Relaxed structures from a DFT study of PO adsorbed on Si-terminated Mo3Si(110)

They can include metastable forms and reference structures, such as a clean host or a free molecule. Learned potentials proposed many of the starting structures, and made any amorphous part.

A slab (Mo48OPSi24), relaxed in rev-vdW-DF2 with the first 32 atoms held:
74
Lattice="11.9807 0 0 -3.9936 11.2955 0 0 0 22.5" pbc="T T F"
Si 5.99 0 6
Si 9.984 1.412 6
Si 1.997 2.824 6
Si 5.99 4.236 6
Si -1.997 5.648 6
Si 1.997 7.06 6
Si 5.99 8.472 6
Si -1.997 9.884 6
Mo 0.499 0.706 6.865
Mo 3.494 0.706 6.865
Mo -0.499 3.53 6.865
Mo 8.486 3.53 6.865
Mo 4.493 6.354 6.865
Mo 7.488 6.354 6.865
Mo 0.499 9.178 6.865
Mo 3.494 9.178 6.865
Mo 7.987 0.706 7.729
Mo 5.99 2.118 7.729
Mo 3.994 3.53 7.729
Mo 1.997 4.942 7.729
Mo 0 6.354 7.729
Mo -1.997 7.766 7.729
Mo 7.987 9.178 7.729
Mo 5.99 10.589 7.729
Mo 1.498 2.118 8.594
Mo 10.483 2.118 8.594
Mo 6.489 4.942 8.594
Mo 9.485 4.942 8.594
Mo 2.496 7.766 8.594
Mo 5.491 7.766 8.594
Mo -1.498 10.589 8.594
Mo 1.498 10.589 8.594
Si 0.009 0.016 9.441
Si 3.992 1.403 9.441
Si 7.981 2.821 9.447
Si -0.008 4.217 9.441
Si 4 5.656 9.435
Si 7.982 7.05 9.426
Si 0.003 8.475 9.424
Si 3.977 9.874 9.437
Mo 9.421 0.637 10.31
Mo 5.439 3.454 10.313
Mo 2.558 3.606 10.318
Mo 1.437 6.264 10.314
Mo -1.434 6.434 10.32
Mo -2.555 9.09 10.316
Mo 6.548 9.268 10.315
Mo 6.528 0.786 10.373
Mo 7.999 4.943 11.143
Mo 6.001 6.37 11.139
Mo 1.983 9.141 11.142
Mo -0.009 10.571 11.149
Mo 1.998 0.706 11.17
Mo -0.001 2.112 11.166
Mo 9.992 3.528 11.175
Mo 3.998 7.756 11.153
Mo 4.46 2.013 12.149
Mo 0.462 4.872 12.114
Mo 3.547 5.002 12.101
Mo 8.449 7.702 12.104
Mo -0.456 7.819 12.112
Mo 4.457 10.496 12.055
Mo 7.531 10.656 12.111
Mo 7.51 2.234 12.17
Si 9.911 1.338 12.701
Si 2.057 2.878 12.702
Si 5.947 4.25 12.667
Si -1.95 5.705 12.692
Si 1.953 6.976 12.688
Si 6.046 8.53 12.679
Si -2.044 9.818 12.688
Si 1.984 11.122 12.751
P 5.969 1.848 14.126
O 6.025 0.111 14.407

A slab (Mo48OPSi24), relaxed in rev-vdW-DF2 with the first 32 atoms held:
74
Lattice="11.9807 0 0 -3.9936 11.2955 0 0 0 22.5" pbc="T T F"
Si 5.99 0 6
Si 9.984 1.412 6
Si 1.997 2.824 6
Si 5.99 4.236 6
Si -1.997 5.648 6
Si 1.997 7.06 6
Si 5.99 8.472 6
Si -1.997 9.884 6
Mo 0.499 0.706 6.865
Mo 3.494 0.706 6.865
Mo -0.499 3.53 6.865
Mo 8.486 3.53 6.865
Mo 4.493 6.354 6.865
Mo 7.488 6.354 6.865
Mo 0.499 9.178 6.865
Mo 3.494 9.178 6.865
Mo 7.987 0.706 7.729
Mo 5.99 2.118 7.729
Mo 3.994 3.53 7.729
Mo 1.997 4.942 7.729
Mo 0 6.354 7.729
Mo -1.997 7.766 7.729
Mo 7.987 9.178 7.729
Mo 5.99 10.589 7.729
Mo 1.498 2.118 8.594
Mo 10.483 2.118 8.594
Mo 6.489 4.942 8.594
Mo 9.485 4.942 8.594
Mo 2.496 7.766 8.594
Mo 5.491 7.766 8.594
Mo -1.498 10.589 8.594
Mo 1.498 10.589 8.594
Si 0.006 0.008 9.441
Si 3.995 1.404 9.422
Si 7.992 2.836 9.438
Si -0.007 4.227 9.427
Si 3.998 5.652 9.444
Si 7.977 7.044 9.445
Si 0.011 8.487 9.434
Si 3.989 9.882 9.452
Mo 6.551 0.793 10.316
Mo 5.426 3.448 10.319
Mo 1.436 6.278 10.313
Mo -1.437 6.44 10.309
Mo -2.559 9.098 10.313
Mo 6.537 9.25 10.293
Mo 9.451 0.631 10.359
Mo 2.546 3.603 10.358
Mo 2.037 0.694 11.09
Mo 0.009 2.118 11.118
Mo 9.989 3.538 11.128
Mo 7.979 4.94 11.163
Mo 5.986 6.355 11.171
Mo 3.995 7.759 11.171
Mo 2.006 9.174 11.165
Mo 0.023 10.588 11.156
Mo 4.423 2.056 12.101
Mo 7.517 2.192 12.109
Mo 0.462 4.895 12.084
Mo 3.527 5 12.111
Mo 8.444 7.705 12.097
Mo -0.452 7.816 12.106
Mo 4.46 10.56 12.108
Mo 7.625 10.676 12.105
Si 6.038 0.076 12.688
Si 5.931 4.173 12.697
Si -1.952 5.7 12.68
Si 1.949 6.994 12.696
Si 6.055 8.578 12.686
Si -1.997 9.811 12.675
Si 9.847 1.448 12.835
Si 1.956 2.819 12.796
P 0.306 1.251 13.624
O 10.805 1.841 14.209

A slab (Mo48OPSi24), relaxed in rev-vdW-DF2 with the first 32 atoms held:
74
Lattice="11.9807 0 0 -3.9936 11.2955 0 0 0 22.5" pbc="T T F"
Si 5.99 0 6
Si 9.984 1.412 6
Si 1.997 2.824 6
Si 5.99 4.236 6
Si -1.997 5.648 6
Si 1.997 7.06 6
Si 5.99 8.472 6
Si -1.997 9.884 6
Mo 0.499 0.706 6.865
Mo 3.494 0.706 6.865
Mo -0.499 3.53 6.865
Mo 8.486 3.53 6.865
Mo 4.493 6.354 6.865
Mo 7.488 6.354 6.865
Mo 0.499 9.178 6.865
Mo 3.494 9.178 6.865
Mo 7.987 0.706 7.729
Mo 5.99 2.118 7.729
Mo 3.994 3.53 7.729
Mo 1.997 4.942 7.729
Mo 0 6.354 7.729
Mo -1.997 7.766 7.729
Mo 7.987 9.178 7.729
Mo 5.99 10.589 7.729
Mo 1.498 2.118 8.594
Mo 10.483 2.118 8.594
Mo 6.489 4.942 8.594
Mo 9.485 4.942 8.594
Mo 2.496 7.766 8.594
Mo 5.491 7.766 8.594
Mo -1.498 10.589 8.594
Mo 1.498 10.589 8.594
Si 0.004 0.01 9.446
Si 3.989 1.392 9.438
Si 8.005 2.831 9.442
Si -0.008 4.233 9.421
Si 3.998 5.654 9.414
Si 7.977 7.051 9.438
Si 0.008 8.49 9.44
Si 3.994 9.88 9.432
Mo 6.564 0.775 10.314
Mo 5.432 3.438 10.31
Mo 2.564 3.616 10.315
Mo 1.433 6.267 10.318
Mo -1.44 6.442 10.315
Mo -2.571 9.112 10.328
Mo 6.543 9.261 10.336
Mo 9.451 0.619 10.368
Mo 0.027 2.14 11.106
Mo 5.97 6.324 11.134
Mo 3.973 7.744 11.131
Mo 2.013 0.719 11.166
Mo 10.002 3.561 11.154
Mo 7.983 4.938 11.158
Mo 1.992 9.172 11.172
Mo 0.007 10.59 11.171
Mo 4.451 2.055 12.107
Mo 7.52 2.193 12.092
Mo 0.45 4.879 12.104
Mo 3.53 5 12.103
Mo 8.431 7.691 12.094
Mo -0.459 7.837 12.105
Mo 4.464 10.452 12.178
Mo 7.571 10.679 12.187
Si 6.059 0.066 12.7
Si 9.9 1.533 12.695
Si 2.031 2.884 12.686
Si 5.934 4.173 12.683
Si -1.955 5.729 12.69
Si 1.946 6.994 12.688
Si 6.019 8.417 12.673
Si -2.041 9.832 12.71
O 10.759 0.775 13.96
P 5.979 10.442 14.126

A slab (Mo48OPSi24), relaxed in rev-vdW-DF2 with the first 32 atoms held:
74
Lattice="11.9807 0 0 -3.9936 11.2955 0 0 0 22.5" pbc="T T F"
Si 5.99 0 6
Si 9.984 1.412 6
Si 1.997 2.824 6
Si 5.99 4.236 6
Si -1.997 5.648 6
Si 1.997 7.06 6
Si 5.99 8.472 6
Si -1.997 9.884 6
Mo 0.499 0.706 6.865
Mo 3.494 0.706 6.865
Mo -0.499 3.53 6.865
Mo 8.486 3.53 6.865
Mo 4.493 6.354 6.865
Mo 7.488 6.354 6.865
Mo 0.499 9.178 6.865
Mo 3.494 9.178 6.865
Mo 7.987 0.706 7.729
Mo 5.99 2.118 7.729
Mo 3.994 3.53 7.729
Mo 1.997 4.942 7.729
Mo 0 6.354 7.729
Mo -1.997 7.766 7.729
Mo 7.987 9.178 7.729
Mo 5.99 10.589 7.729
Mo 1.498 2.118 8.594
Mo 10.483 2.118 8.594
Mo 6.489 4.942 8.594
Mo 9.485 4.942 8.594
Mo 2.496 7.766 8.594
Mo 5.491 7.766 8.594
Mo -1.498 10.589 8.594
Mo 1.498 10.589 8.594
Si 0.01 0.007 9.439
Si 3.987 1.402 9.429
Si 7.994 2.834 9.429
Si -0.01 4.229 9.439
Si 3.998 5.666 9.441
Si 7.985 7.048 9.43
Si 0.002 8.483 9.43
Si 3.989 9.865 9.441
Mo 9.428 0.613 10.314
Mo 6.554 0.791 10.317
Mo 5.427 3.445 10.316
Mo 2.553 3.623 10.314
Mo 1.42 6.287 10.324
Mo -1.446 6.442 10.331
Mo -2.547 9.089 10.331
Mo 6.567 9.245 10.324
Mo 2.007 0.731 11.14
Mo 9.974 3.505 11.14
Mo 7.982 4.938 11.146
Mo 0.005 10.593 11.146
Mo 0 2.118 11.16
Mo 5.984 6.35 11.17
Mo 3.994 7.766 11.166
Mo 2.003 9.181 11.17
Mo 4.45 2.057 12.107
Mo 7.53 2.178 12.107
Mo 0.45 4.87 12.107
Mo 3.53 5.013 12.111
Mo 4.457 10.518 12.111
Mo 7.538 10.661 12.107
Mo 8.421 7.622 12.173
Mo -0.434 7.909 12.173
Si 6.037 0.066 12.686
Si 9.936 1.341 12.687
Si 2.045 2.895 12.687
Si 5.944 4.17 12.686
Si -1.949 5.626 12.681
Si 1.947 6.999 12.713
Si 6.04 8.532 12.713
Si -2.045 9.906 12.681
P -1.997 7.766 14.038
O -1.996 7.766 15.534

A slab (Mo48OPSi24), relaxed in rev-vdW-DF2 with the first 32 atoms held:
74
Lattice="11.9807 0 0 -3.9936 11.2955 0 0 0 22.5" pbc="T T F"
Si 5.99 0 6
Si 9.984 1.412 6
Si 1.997 2.824 6
Si 5.99 4.236 6
Si -1.997 5.648 6
Si 1.997 7.06 6
Si 5.99 8.472 6
Si -1.997 9.884 6
Mo 0.499 0.706 6.865
Mo 3.494 0.706 6.865
Mo -0.499 3.53 6.865
Mo 8.486 3.53 6.865
Mo 4.493 6.354 6.865
Mo 7.488 6.354 6.865
Mo 0.499 9.178 6.865
Mo 3.494 9.178 6.865
Mo 7.987 0.706 7.729
Mo 5.99 2.118 7.729
Mo 3.994 3.53 7.729
Mo 1.997 4.942 7.729
Mo 0 6.354 7.729
Mo -1.997 7.766 7.729
Mo 7.987 9.178 7.729
Mo 5.99 10.589 7.729
Mo 1.498 2.118 8.594
Mo 10.483 2.118 8.594
Mo 6.489 4.942 8.594
Mo 9.485 4.942 8.594
Mo 2.496 7.766 8.594
Mo 5.491 7.766 8.594
Mo -1.498 10.589 8.594
Mo 1.498 10.589 8.594
Si 0.004 0.02 9.443
Si 4 1.405 9.448
Si 7.99 2.831 9.432
Si -0.01 4.218 9.443
Si 4.007 5.653 9.436
Si 7.986 7.049 9.43
Si 0.003 8.48 9.422
Si 3.981 9.879 9.437
Mo 9.4 0.648 10.324
Mo 6.555 0.8 10.339
Mo 2.572 3.592 10.308
Mo 1.432 6.259 10.311
Mo -1.441 6.435 10.316
Mo -2.559 9.095 10.317
Mo 6.548 9.268 10.309
Mo 5.473 3.432 10.355
Mo 6 6.401 11.127
Mo 1.977 9.152 11.132
Mo -0.014 10.577 11.143
Mo 1.995 0.702 11.172
Mo 0.011 2.126 11.159
Mo 9.969 3.515 11.176
Mo 7.984 4.942 11.165
Mo 3.983 7.77 11.151
Mo 0.457 4.87 12.106
Mo 3.521 5.026 12.062
Mo 8.439 7.704 12.1
Mo -0.464 7.823 12.109
Mo 4.424 10.518 12.092
Mo 7.527 10.643 12.113
Mo 4.491 1.994 12.192
Mo 7.588 2.287 12.252
Si 9.976 1.325 12.69
Si 2.075 2.887 12.697
Si 5.916 4.389 12.715
Si -1.952 5.708 12.685
Si 1.933 7 12.682
Si 6.03 8.553 12.682
Si -2.04 9.818 12.691
Si 2.016 11.254 12.666
O 7.319 2.154 14.233
P 5.768 2.729 14.245
